Relaxed structures from a DFT study of C on N's site next to a vacancy of B in BN (F-43m)

They can include metastable forms and reference structures, such as a clean host or a free molecule. Learned potentials proposed many of the starting structures, and made any amorphous part.

A periodic cell (B127CN127, charge -1, net moment 1 μB), relaxed in r2SCAN:
255
Lattice="-7.2192 7.2192 7.2192 7.2192 -7.2192 7.2192 7.2192 7.2192 -7.2192" pbc="T T T"
B 7.216 5.411 -5.412
B 5.413 7.219 -5.412
N 8.12 4.534 -4.49
N 6.314 6.321 -4.509
N 4.511 8.124 -4.511
B 3.613 3.615 -3.607
B 10.828 3.607 -3.603
B 5.409 5.416 -3.603
B 9.016 5.419 -3.603
B 3.606 7.221 -3.608
B 7.216 7.219 -3.608
N 4.506 2.715 -2.697
N 8.121 2.71 -2.702
N 6.312 4.537 -2.682
N 9.924 4.512 -2.704
N 4.507 6.324 -2.702
B 3.614 1.812 -1.809
B 10.831 1.805 -1.799
B 1.804 3.611 -1.804
B 5.411 3.616 -1.805
B 9.018 3.608 -1.806
B 3.605 5.416 -1.802
B 7.212 5.421 -1.798
B 5.411 7.222 -1.801
B 3.607 9.021 -1.805
N 0.904 0.904 -0.904
N 4.514 0.904 -0.904
N 8.123 0.901 -0.9
N 11.733 0.902 -0.899
N 2.705 2.708 -0.9
N 6.317 2.708 -0.902
N 9.926 2.706 -0.9
N 4.508 4.515 -0.896
N 8.119 4.514 -0.899
N 2.705 6.314 -0.903
N 6.315 6.325 -0.894
N 4.51 8.122 -0.901
N 2.707 9.929 -0.907
B 0.001 0 -0.001
B 3.611 0.002 -0.004
B 7.22 0 -0.001
B 10.828 0 0.004
B 1.805 1.806 -0.001
B 5.416 1.806 -0.003
B 9.023 1.804 0
B -0.001 3.612 0
B 3.608 3.611 0.001
B 7.218 3.609 -0.002
B 10.827 3.609 -0.001
B 1.799 5.416 0.002
B 5.414 5.415 0.003
B 9.023 5.414 -0.002
B 3.609 7.212 0.003
B 1.788 8.97 0.002
B 5.41 9.025 0.002
B 3.603 10.828 0.001
B 1.801 12.634 -0.001
C 0.971 10.007 0.822
N 0.902 -0.901 0.901
N 4.511 -0.902 0.901
N 8.121 -0.904 0.903
N 11.726 -0.896 0.905
N -0.902 0.903 0.903
N 2.707 0.903 0.901
N 6.317 0.902 0.902
N 9.925 0.904 0.904
N 0.901 2.707 0.903
N 4.512 2.707 0.902
N 8.121 2.707 0.903
N -0.903 4.511 0.901
N 2.706 4.51 0.904
N 6.317 4.512 0.904
N 9.924 4.51 0.902
N 0.902 6.312 0.9
N 4.514 6.313 0.905
N 2.716 8.101 0.902
N 4.506 9.926 0.903
B 3.607 -1.804 1.808
B 10.828 -1.804 1.812
B 1.803 -0.001 1.803
B 5.414 0 1.804
B 9.022 0.001 1.807
B -0.001 1.805 1.805
B 3.609 1.804 1.804
B 7.219 1.805 1.805
B 10.829 1.806 1.805
B -1.804 3.613 1.804
B 1.804 3.61 1.806
B 5.415 3.608 1.805
B 9.024 3.611 1.803
B 0.002 5.422 1.803
B 3.611 5.409 1.805
B 7.22 5.416 1.804
B 1.799 7.218 1.796
B 5.413 7.219 1.806
B -1.765 7.254 1.775
B 3.6 9.021 1.808
B -1.778 10.814 1.827
B 1.788 10.827 1.859
N 11.717 -2.69 2.714
N 2.705 -0.9 2.707
N 6.315 -0.904 2.705
N 9.921 -0.898 2.708
N 0.9 0.903 2.706
N 4.511 0.902 2.705
N 8.12 0.904 2.707
N -0.903 2.708 2.708
N 2.706 2.706 2.706
N 6.317 2.707 2.707
N 9.926 2.709 2.707
N -2.705 4.514 2.705
N 0.903 4.51 2.709
N 4.514 4.509 2.708
N 8.123 4.514 2.706
N -0.895 6.322 2.702
N 2.717 6.303 2.714
N 6.317 6.318 2.707
N -2.69 8.133 2.696
N 4.51 8.12 2.71
N 2.716 9.927 2.728
N 0.997 8.042 2.787
N -0.933 10.014 2.769
B 5.411 -1.808 3.607
B 9.021 -1.805 3.609
B 3.606 -0.002 3.608
B 7.216 -0.001 3.61
B -1.806 1.806 3.61
B 1.803 1.803 3.609
B 5.413 1.803 3.61
B 9.023 1.806 3.611
B -3.608 3.613 3.608
B 0.001 3.611 3.61
B 3.609 3.606 3.61
B 7.22 3.611 3.61
B -1.799 5.424 3.601
B 1.807 5.41 3.613
B 5.415 5.413 3.61
B -3.592 7.232 3.597
B -0.003 7.231 3.598
B 3.61 7.215 3.614
B 1.799 9.033 3.612
B 5.413 9.023 3.61
B -1.765 9.054 3.575
B -0.024 10.829 3.603
N 4.514 -4.514 4.516
N 6.315 -2.715 4.505
N 9.922 -2.705 4.515
N 0.899 -0.895 4.519
N 4.507 -0.907 4.505
N 8.119 -0.909 4.504
N -0.904 0.905 4.514
N 2.702 0.902 4.508
N 6.314 0.9 4.508
N 9.925 0.903 4.51
N -2.708 2.709 4.512
N 0.902 2.707 4.513
N 4.507 2.705 4.506
N 8.121 2.709 4.51
N -4.51 4.515 4.51
N -0.902 4.513 4.512
N 2.709 4.508 4.515
N 6.316 4.513 4.509
N -2.702 6.322 4.507
N 0.908 6.308 4.521
N 4.514 6.314 4.515
N -4.507 8.125 4.508
N -0.895 8.127 4.507
N 2.717 8.116 4.526
B 7.22 -5.414 5.413
B 5.414 -3.612 5.414
B 3.605 -1.807 5.413
B 7.212 -1.811 5.408
B 1.802 0.001 5.415
B 5.409 -0.007 5.413
B 9.016 -0.006 5.41
B -0.001 1.805 5.416
B 3.609 1.798 5.414
B 7.216 1.803 5.418
B -1.806 3.612 5.413
B 1.808 3.606 5.419
B 5.409 3.603 5.413
B 9.021 3.611 5.414
B -3.607 5.419 5.41
B 0 5.413 5.416
B 3.611 5.41 5.419
B 7.215 5.417 5.412
B -5.41 7.223 5.41
B -1.799 7.228 5.405
B 1.807 7.216 5.419
B 5.415 7.219 5.416
B 0.002 9.026 5.407
N 6.317 -4.513 6.317
N 4.508 -2.713 6.314
N 8.119 -2.71 6.316
N 2.702 -0.905 6.314
N 6.312 -0.927 6.292
N 0.901 0.905 6.319
N 4.498 0.896 6.3
N 8.12 0.881 6.295
N -0.904 2.708 6.318
N 2.709 2.705 6.319
N 6.299 2.708 6.298
N -2.708 4.513 6.316
N 0.903 4.509 6.32
N 4.511 4.512 6.317
N 8.122 4.521 6.308
N -4.51 6.319 6.314
N -0.902 6.317 6.316
N 2.709 6.314 6.322
N 6.316 6.32 6.316
B 5.415 -5.414 7.221
B 5.411 -1.804 7.213
B -0.001 0.003 7.222
B 3.613 -0.002 7.215
B 7.195 0.007 7.219
B 1.809 1.804 7.221
B 5.441 1.783 7.234
B 0 3.608 7.221
B 3.622 3.601 7.228
B 7.165 3.609 7.22
B -1.806 5.416 7.217
B 1.808 5.41 7.223
B 5.409 5.416 7.227
N 6.286 0.841 8.034
N 4.512 -4.512 8.122
N 0.902 -0.901 8.122
N 4.506 -0.912 8.114
N -0.905 0.904 8.124
N 2.71 0.902 8.12
N 0.902 2.707 8.123
N 4.522 2.703 8.126
N -4.512 4.516 8.119
N -0.904 4.511 8.121
N 2.709 4.51 8.124
N 6.299 4.531 8.122
B 3.614 -1.8 9.017
B 1.811 0.003 9.022
B 0 1.805 9.024
B 3.628 1.807 9.022
B -1.809 3.608 9.024
B 1.809 3.608 9.025
B -0.001 5.413 9.024
N 2.712 -0.898 9.923
N 0.903 0.904 9.925
N -0.904 2.705 9.925
N 2.71 2.709 9.927
N -2.709 4.51 9.926
N 0.901 4.51 9.924
B 1.809 -1.8 10.825
B 0.002 0.002 10.827
B 1.811 1.807 10.826
B -0.001 3.607 10.826
N 0.904 -0.899 11.728
N -0.902 0.903 11.731
N 0.902 2.707 11.73

A periodic cell (B127CN127, charge -2), relaxed in r2SCAN:
255
Lattice="-7.2192 7.2192 7.2192 7.2192 -7.2192 7.2192 7.2192 7.2192 -7.2192" pbc="T T T"
B 5.414 7.216 -5.411
N 8.14 4.53 -4.513
N 6.314 6.317 -4.51
N 4.51 8.122 -4.509
B 3.613 3.609 -3.61
B 5.414 5.41 -3.61
B 3.603 7.223 -3.602
B 7.215 7.216 -3.61
N 4.507 2.709 -2.703
N 8.14 2.706 -2.688
N 2.703 4.516 -2.703
N 6.313 4.516 -2.703
N 9.925 4.509 -2.71
N 4.507 6.319 -2.703
N 8.118 6.318 -2.708
N 2.702 8.126 -2.702
N 6.313 8.122 -2.706
B 3.61 1.805 -1.806
B 1.8 3.616 -1.799
B 5.414 3.609 -1.808
B 9.026 3.599 -1.806
B 3.601 5.422 -1.796
B 7.218 5.413 -1.806
B 1.787 7.235 -1.783
B 5.406 7.223 -1.799
B 3.603 9.035 -1.799
B 1.809 10.837 -1.802
N 0.902 0.905 -0.903
N 4.512 0.905 -0.901
N 8.124 0.899 -0.898
N 11.739 0.9 -0.894
N 2.704 2.711 -0.9
N 6.314 2.709 -0.901
N 9.93 2.703 -0.896
N 0.897 4.517 -0.898
N 4.507 4.516 -0.899
N 8.118 4.511 -0.901
N 2.697 6.326 -0.893
N 6.312 6.318 -0.9
N 0.888 8.135 -0.889
N 4.506 8.126 -0.898
N 2.719 9.938 -0.915
B 3.613 0.004 -0.004
B 10.832 -0.004 0.004
B 1.803 1.808 0.001
B 5.414 1.808 -0.002
B 9.023 1.802 -0.002
B 3.603 3.616 0.004
B 7.215 3.609 -0.002
B 10.825 3.605 -0.002
B 1.787 5.436 0.017
B 5.406 5.419 0.004
B 9.019 5.41 -0.004
B 3.587 7.235 0.017
B 7.215 7.22 0.001
B -0.04 7.266 0.047
B 5.407 9.028 0.003
B 1.757 9.063 0.047
B 0.03 10.815 0.02
N 0.905 -0.899 0.899
N 4.519 -0.894 0.901
N 8.122 -0.903 0.906
N 11.731 -0.902 0.905
N -0.902 0.902 0.905
N 2.707 0.905 0.902
N 6.317 0.905 0.903
N 9.926 0.901 0.906
N 0.901 2.709 0.904
N 4.51 2.71 0.904
N 8.118 2.705 0.903
N 11.731 2.706 0.904
N 2.702 4.517 0.907
N 6.313 4.513 0.904
N 9.917 4.503 0.901
N 0.888 6.329 0.916
N 4.506 6.321 0.907
N 8.117 6.316 0.902
N 2.693 8.135 0.916
N 6.314 8.122 0.904
N 0.954 10.027 0.85
B 7.217 -1.805 1.807
B 1.804 -0.002 1.802
B 5.415 0.003 1.804
B 9.022 0.001 1.808
B -0.001 1.806 1.805
B 3.608 1.806 1.806
B 7.218 1.805 1.806
B 10.827 1.805 1.807
B 1.801 3.616 1.809
B 5.413 3.61 1.809
B 9.02 3.607 1.804
B -0.004 5.433 1.808
B 3.603 5.42 1.817
B 7.216 5.415 1.806
B 5.407 7.221 1.809
B 1.757 7.266 1.844
B 3.59 9.027 1.808
B 1.784 10.815 1.774
B 0.002 12.624 1.802
N 8.12 -2.706 2.71
N 11.726 -2.703 2.71
N 2.71 -0.896 2.703
N 6.315 -0.902 2.707
N 9.924 -0.901 2.711
N 0.899 0.902 2.706
N 4.512 0.904 2.706
N 8.12 0.903 2.709
N -0.903 2.707 2.707
N 2.706 2.707 2.708
N 6.317 2.706 2.708
N 9.925 2.708 2.707
N 0.903 4.511 2.71
N 4.515 4.508 2.71
N 8.119 4.511 2.706
N -0.901 6.317 2.705
N 2.719 6.304 2.719
N 6.316 6.317 2.708
N 4.512 8.12 2.711
N 2.706 9.924 2.705
N 0.954 8.069 2.808
C -0.966 9.989 2.77
B 7.215 -3.609 3.61
B 1.807 -1.807 3.599
B 5.408 -1.809 3.607
B 9.019 -1.8 3.617
B 3.606 -0.002 3.605
B 7.214 0.002 3.617
B -1.806 1.808 3.61
B 1.801 1.803 3.608
B 5.415 1.803 3.615
B 9.021 1.808 3.617
B -3.607 3.615 3.607
B 0.001 3.614 3.609
B 3.613 3.606 3.615
B 7.22 3.608 3.615
B -1.795 5.426 3.599
B 1.809 5.416 3.618
B 5.416 5.41 3.615
B 0.03 7.239 3.596
B 3.606 7.214 3.618
B -1.793 8.969 3.597
B 1.784 8.993 3.596
B 5.408 9.022 3.609
B 0.054 10.815 3.597
B 3.597 10.818 3.599
N 8.12 -4.51 4.514
N 6.313 -2.711 4.508
N 4.505 -0.908 4.504
N 8.116 -0.898 4.517
N 2.698 0.9 4.504
N 6.313 0.901 4.512
N -2.704 2.71 4.508
N 0.9 2.706 4.512
N 4.512 2.703 4.512
N 8.122 2.71 4.512
N -0.9 4.512 4.512
N 2.712 4.503 4.518
N 6.32 4.511 4.512
N -2.705 6.317 4.509
N 0.91 6.291 4.539
N 4.519 6.311 4.518
N -0.902 8.102 4.531
N 2.732 8.113 4.539
N 4.511 9.922 4.512
B 7.217 -5.413 5.415
B 5.408 -3.613 5.411
B 3.603 -1.812 5.408
B 7.207 -1.799 5.42
B 1.8 -0.004 5.411
B 5.405 -0.005 5.417
B -0.003 1.805 5.415
B 3.605 1.795 5.411
B 7.215 1.808 5.434
B -1.803 3.615 5.411
B 1.806 3.605 5.417
B 5.424 3.599 5.427
B -3.604 5.419 5.408
B 0.009 5.41 5.418
B 3.615 5.407 5.42
B 7.228 5.418 5.411
B -5.412 7.223 5.411
B -1.795 7.216 5.413
B 1.812 7.211 5.415
B 5.418 7.217 5.417
B 0.002 9.021 5.405
B 3.612 9.014 5.418
N 6.315 -4.512 6.317
N 4.505 -2.716 6.311
N 2.696 -0.909 6.31
N 6.304 -0.915 6.304
N 0.898 0.901 6.317
N 4.484 0.894 6.292
N -0.903 2.708 6.317
N 2.7 2.703 6.313
N 6.318 2.705 6.318
N -2.7 4.518 6.311
N 0.903 4.503 6.326
N 4.514 4.509 6.318
N 8.129 4.538 6.292
N -4.506 6.327 6.31
N -0.899 6.312 6.323
N 2.713 6.31 6.327
N 6.32 6.323 6.313
B 5.415 -5.416 7.222
B 7.214 -3.603 7.222
B 5.405 -1.803 7.214
B 3.608 -0.008 7.211
B 1.806 1.802 7.219
B 5.427 1.774 7.239
B -3.613 3.618 7.215
B 0.001 3.607 7.222
B 3.61 3.599 7.217
B -5.407 5.415 7.211
B -1.801 5.417 7.217
B 1.808 5.41 7.223
B 5.424 5.413 7.217
B -7.217 7.217 7.219
B 0.002 7.219 7.218
N 6.313 -2.708 8.121
N 4.484 -0.928 8.114
N 6.215 0.85 8.069
N 2.702 0.899 8.119
N -2.708 2.71 8.121
N 0.901 2.705 8.124
N 4.492 2.706 8.102
N -4.487 4.538 8.114
N -0.902 4.511 8.123
N 2.705 4.511 8.125
N 6.317 4.53 8.102
B 5.415 -3.605 9.022
B 3.605 -1.809 9.014
B 1.806 0 9.021
B 5.427 0.02 8.993
B -0.002 1.805 9.025
B 3.618 1.802 9.022
B -1.811 3.608 9.022
B 1.806 3.609 9.027
B 5.427 3.596 8.969
B -3.607 5.418 9.014
B 3.61 5.413 9.024
N 4.512 -2.708 9.923
N 2.7 -0.907 9.922
N 0.901 0.905 9.925
N 4.492 0.883 9.925
N -0.904 2.706 9.926
N 2.705 2.709 9.928
N -2.708 4.511 9.923
B 1.806 -1.803 10.825
B 0.001 0.003 10.827
B 3.61 -0.003 10.819
B 1.806 1.808 10.829
N 2.712 -2.701 11.723
N 0.903 -0.894 11.723
N -0.902 0.904 11.731
N 2.705 0.905 11.73
